Relaxed structures from a DFT study of a neutral C atom on P's site in clean GaP(001)-2×4 with mixed dimers

They can include metastable forms and reference structures, such as a clean host or a free molecule. Learned potentials proposed many of the starting structures, and made any amorphous part.

A slab (CGa82H24P81, net moment 0.6 μB), relaxed in r2SCAN+rVV10 with the first 56 atoms held:
188
Lattice="15.3776 0 0 0 15.3776 0 0 0 27.5" pbc="T T F"
H 0.835 0 6
H 3.01 0 6
H 6.854 0 6
H 8.524 0 6
H 10.698 0 6
H 14.543 0 6
H 3.01 3.844 6
H 4.679 3.844 6
H 6.854 3.844 6
H 10.698 3.844 6
H 12.368 3.844 6
H 14.543 3.844 6
H 0.835 7.689 6
H 3.01 7.689 6
H 6.854 7.689 6
H 8.524 7.689 6
H 10.698 7.689 6
H 14.543 7.689 6
H 3.01 11.533 6
H 4.679 11.533 6
H 6.854 11.533 6
H 10.698 11.533 6
H 12.368 11.533 6
H 14.543 11.533 6
P 1.922 0 6.929
P 5.767 0 6.929
P 9.611 0 6.929
P 13.455 0 6.929
P 1.922 3.844 6.929
P 5.767 3.844 6.929
P 9.611 3.844 6.929
P 13.455 3.844 6.929
P 1.922 7.689 6.929
P 5.767 7.689 6.929
P 9.611 7.689 6.929
P 13.455 7.689 6.929
P 1.922 11.533 6.929
P 5.767 11.533 6.929
P 9.611 11.533 6.929
P 13.455 11.533 6.929
Ga 1.922 1.922 8.288
Ga 5.767 1.922 8.288
Ga 9.611 1.922 8.288
Ga 13.455 1.922 8.288
Ga 1.922 5.767 8.288
Ga 5.767 5.767 8.288
Ga 9.611 5.767 8.288
Ga 13.455 5.767 8.288
Ga 1.922 9.611 8.288
Ga 5.767 9.611 8.288
Ga 9.611 9.611 8.288
Ga 13.455 9.611 8.288
Ga 1.922 13.455 8.288
Ga 5.767 13.455 8.288
Ga 9.611 13.455 8.288
Ga 13.455 13.455 8.288
P 7.705 1.946 9.631
P 11.563 1.892 9.645
P 7.705 5.74 9.631
P 11.561 5.796 9.644
P 0.016 9.625 9.636
P 3.852 9.577 9.645
P 7.705 9.634 9.634
P 11.562 9.578 9.647
P 0.017 13.436 9.635
P 7.706 13.429 9.633
P 3.852 13.488 9.644
P 11.56 13.487 9.646
P 3.839 1.938 9.668
P 0.032 1.987 9.661
P 0.033 5.696 9.659
P 3.838 5.748 9.666
Ga 0.052 0.02 10.957
Ga 3.873 0.022 11.016
Ga 7.718 0.001 10.966
Ga 11.646 0.003 11.038
Ga 7.727 3.844 11.006
Ga 11.638 3.844 10.975
Ga 0.051 7.661 10.957
Ga 3.872 7.665 11.015
Ga 7.718 7.684 10.966
Ga 11.646 7.686 11.038
Ga 0.077 11.533 10.992
Ga 3.846 11.532 10.967
Ga 7.763 11.533 11.003
Ga 11.6 11.533 10.971
Ga 3.594 3.843 11.139
Ga 0.322 3.845 11.15
P 5.812 0.013 12.34
P 9.667 0.003 12.31
C 1.947 3.843 12.341
P 5.73 3.842 12.271
P 9.692 3.841 12.308
P 13.608 3.844 12.322
P 5.812 7.678 12.34
P 9.666 7.687 12.31
P 5.795 11.531 12.293
P 9.691 11.529 12.328
P 13.54 11.533 12.344
P 13.564 0.004 12.401
P 1.935 0.065 12.371
P 1.935 7.61 12.37
P 13.564 7.672 12.401
P 1.948 11.532 12.379
Ga 1.936 2.198 13.514
Ga 1.938 5.481 13.526
Ga 5.796 13.447 13.647
Ga 9.67 1.931 13.66
Ga 5.803 1.962 13.662
Ga 13.578 1.964 13.726
Ga 5.79 5.727 13.654
Ga 13.579 5.718 13.74
Ga 9.684 5.756 13.652
Ga 1.916 9.573 13.707
Ga 5.809 9.619 13.655
Ga 9.667 9.607 13.665
Ga 13.566 9.623 13.72
Ga 13.566 13.438 13.735
Ga 1.918 13.485 13.72
Ga 9.68 13.457 13.656
P 3.831 1.971 14.94
P 11.611 1.943 14.995
P 7.74 1.96 14.991
P 3.833 5.706 14.958
P 7.741 5.739 14.954
P 11.611 5.73 15.01
P 3.87 9.62 14.991
P 7.737 9.639 14.996
P 11.608 9.623 15
P 3.871 13.434 15.008
P 7.738 13.436 14.96
P 11.606 13.426 15.016
P 0.106 1.969 15.136
P 0.108 5.714 15.155
P 0.056 9.614 15.193
P 0.057 13.448 15.213
Ga 3.84 0.04 16.252
Ga 11.616 0.009 16.292
Ga 3.843 7.656 16.253
Ga 7.731 7.67 16.263
Ga 11.619 7.682 16.293
Ga 7.731 15.376 16.262
Ga 3.933 3.826 16.369
Ga 11.544 3.826 16.396
Ga 7.742 3.872 16.368
Ga 3.921 11.515 16.38
Ga 11.547 11.513 16.392
Ga 7.741 11.56 16.364
Ga 0.069 0.049 16.539
Ga 0.069 7.657 16.539
Ga 0.046 3.831 16.601
Ga 0.059 11.521 16.623
P 5.79 7.622 17.545
P 5.788 15.348 17.541
P 9.668 7.633 17.563
P 9.666 15.331 17.563
P 5.863 3.871 17.746
P 5.861 11.557 17.741
P 9.611 3.873 17.763
P 9.613 11.561 17.758
P 2.072 0.046 17.905
P 13.42 0.046 17.902
P 2.072 7.708 17.903
P 13.423 7.705 17.904
P 2.087 3.811 17.96
P 13.391 3.81 17.968
P 2.088 11.501 17.97
P 13.395 11.499 17.964
Ga 3.12 5.777 18.783
Ga 12.359 5.785 18.788
Ga 3.121 13.487 18.768
Ga 12.37 13.485 18.774
Ga 3.257 1.91 18.904
Ga 12.223 1.899 18.907
Ga 3.254 9.575 18.896
Ga 12.228 9.573 18.903
Ga 5.913 1.844 18.967
Ga 9.56 1.84 18.974
Ga 5.905 9.518 18.952
Ga 9.548 9.523 18.963
Ga 5.621 13.52 19.126
Ga 5.619 5.815 19.15
Ga 9.856 5.822 19.166
Ga 9.861 13.512 19.158
Ga 7.731 6.776 20.069
Ga 7.737 14.47 20.06
P 7.734 1.424 20.447
P 7.723 9.111 20.438
